Relaxed crystal structures

Co2MoO4(TeO3) (R3), relaxed in r2SCAN+U+rVV10:
{"group": "R3", "cell": {"a": 5.094, "c": 21.389}, "sites": [["Co", "3a", 0, 0, 0.3316], ["Co", "3a", 0, 0, 0.6666], ["Te", "3a", 0, 0, 0.9055], ["Mo", "3a", 0, 0, 0.0851], ["O", "3a", 0, 0, 0.1653], ["O", "9b", 0.3342, -0.001, 0.0582], ["O", "9b", 0.6802, 0.0036, 0.9485]]}

Co5(TeO6)(TeO3)2 (P3), relaxed in r2SCAN+U+rVV10:
{"group": "P3", "cell": {"a": 5.153, "c": 11.047}, "sites": [["Te", "1b", "1/3", "2/3", 0.0045], ["Te", "1b", "1/3", "2/3", 0.375], ["Te", "1c", "2/3", "1/3", 0.5967], ["Co", "1c", "2/3", "1/3", 0.9547], ["Co", "1a", 0, 0, 0.1841], ["Co", "1c", "2/3", "1/3", 0.2105], ["Co", "1a", 0, 0, 0.7983], ["Co", "1b", "1/3", "2/3", 0.7487], ["O", "3d", 0.3542, 1.0028, 0.0901], ["O", "3d", 0.6302, 0.9546, 0.8901], ["O", "3d", 0.6693, -0.0085, 0.3032], ["O", "3d", 0.3325, 0.0214, 0.6735]]}

Co4(TeO6)(TeO3)2 (P-1), relaxed in r2SCAN+U+rVV10:
{"group": "P-1", "cell": {"a": 4.991, "b": 4.994, "c": 11.172, "alpha": 102.88, "beta": 90.15, "gamma": 119.19}, "sites": [["Co", "2i", 0.2713, 0.5325, 0.8089], ["Co", "2i", 0.4041, 0.7944, 0.193], ["Te", "1a", 0, 0, 0], ["Te", "2i", 0.1299, 0.2565, 0.3834], ["O", "2i", 0.0282, 0.7464, 0.1009], ["O", "2i", 0.1003, 0.5461, 0.3096], ["O", "2i", 0.2285, 0.1377, 0.689], ["O", "2i", 0.2749, 0.9166, 0.8965], ["O", "2i", 0.3587, 0.3764, 0.0988], ["O", "2i", 0.4512, 0.2142, 0.3116]]}

Co4(TeO6)(TeO3) (P-3), relaxed in r2SCAN+U+rVV10:
{"group": "P-3", "cell": {"a": 5.175, "c": 15.481}, "sites": [["Te", "2d", "2/3", "1/3", 0.1592], ["Te", "2d", "2/3", "1/3", 0.4238], ["Co", "2d", "1/3", "2/3", 0.0314], ["Co", "2c", 0, 0, 0.1275], ["Co", "2d", "1/3", "2/3", 0.2887], ["Co", "2c", 0, 0, 0.307], ["O", "6g", 0.9535, 0.6251, 0.078], ["O", "6g", 0.6831, 0.6677, 0.2205], ["O", "6g", 0.0011, 0.6575, 0.3721]]}

Co16MoO4(TeO6)4(TeO3)3 (P1), relaxed in r2SCAN+U+rVV10:
{"group": "P1", "cell": {"a": 10.339, "b": 5.169, "c": 16.073, "alpha": 90.04, "beta": 90.11, "gamma": 120}, "sites": [["Mo", "1a", 0.3348, 0.3326, 0.3928], ["Te", "1a", 0.8357, 0.3402, 0.4102], ["Te", "1a", 0.1698, 0.6709, 0.5908], ["Te", "1a", 0.659, 0.6561, 0.5898], ["Te", "1a", 0.3341, 0.334, 0.1529], ["Te", "1a", 0.8339, 0.3348, 0.1528], ["Te", "1a", 0.1652, 0.6653, 0.8459], ["Te", "1a", 0.6665, 0.6656, 0.8458], ["Co", "1a", 0.1665, 0.666, 0.028], ["Co", "1a", 0.667, 0.6676, 0.0281], ["Co", "1a", 0.333, 0.3322, 0.9681], ["Co", "1a", 0.8332, 0.3338, 0.9681], ["Co", "1a", 0.0003, 0.001, 0.1228], ["Co", "1a", 0.5007, 0.0006, 0.1227], ["Co", "1a", -0.0005, -0.0002, 0.8751], ["Co", "1a", 0.4991, -0.0019, 0.8769], ["Co", "1a", 0.1651, 0.6647, 0.2767], ["Co", "1a", 0.6707, 0.6727, 0.278], ["Co", "1a", 0.3306, 0.3299, 0.7208], ["Co", "1a", 0.833, 0.3328, 0.7179], ["Co", "1a", -0.0023, 0, 0.2962], ["Co", "1a", 0.5052, 0.0049, 0.2951], ["Co", "1a", -0.0038, -0.0035, 0.7012], ["Co", "1a", 0.5007, -0.001, 0.7047], ["O", "1a", 0.3359, 0.3309, 0.4987], ["O", "1a", 0.4776, 0.6253, 0.076], ["O", "1a", 0.9782, 0.6264, 0.0761], ["O", "1a", 0.1878, 0.3302, 0.0763], ["O", "1a", 0.6875, 0.3305, 0.0758], ["O", "1a", 0.3353, 0.0442, 0.0764], ["O", "1a", 0.8354, 0.0464, 0.0757], ["O", "1a", 0.023, 0.3741, 0.9253], ["O", "1a", 0.5239, 0.3751, 0.9254], ["O", "1a", 0.3112, 0.6704, 0.9256], ["O", "1a", 0.8127, 0.6734, 0.9251], ["O", "1a", 0.1626, 0.9512, 0.9255], ["O", "1a", 0.664, 0.9519, 0.9252], ["O", "1a", 0.343, 0.6661, 0.2147], ["O", "1a", 0.8427, 0.6697, 0.2126], ["O", "1a", 0.1683, 0.0207, 0.2145], ["O", "1a", 0.6674, 0.0173, 0.2129], ["O", "1a", 0.4925, 0.3192, 0.2142], ["O", "1a", 0.9919, 0.316, 0.2132], ["O", "1a", 0.1558, 0.3287, 0.788], ["O", "1a", 0.66, 0.3305, 0.7885], ["O", "1a", 0.3337, 0.9864, 0.7897], ["O", "1a", 0.8326, 0.9835, 0.7866], ["O", "1a", 0.0047, 0.679, 0.7879], ["O", "1a", 0.5063, 0.682, 0.7886], ["O", "1a", 0.0019, 0.661, 0.3587], ["O", "1a", 0.5036, 0.6615, 0.3599], ["O", "1a", 0.1709, 0.3443, 0.36], ["O", "1a", 0.6737, 0.3482, 0.3589], ["O", "1a", 0.3302, 0.9957, 0.3583], ["O", "1a", 0.8294, 1.0037, 0.3608], ["O", "1a", 0.5002, 0.3428, 0.6464], ["O", "1a", 0.9998, 0.3426, 0.6382], ["O", "1a", 0.3267, 0.6585, 0.6457], ["O", "1a", 0.8246, 0.6529, 0.6382], ["O", "1a", 0.1685, -0.0086, 0.6449], ["O", "1a", 0.6693, -0.003, 0.6389]]}

Co2TeO6 (R-3), relaxed in r2SCAN+U+rVV10:
{"group": "R-3", "cell": {"a": 5.004, "c": 13.392}, "sites": [["Te", "3a", 0, 0, 0], ["Co", "6c", 0, 0, 0.3337], ["O", "18f", 0.3392, 0.0009, 0.0725]]}
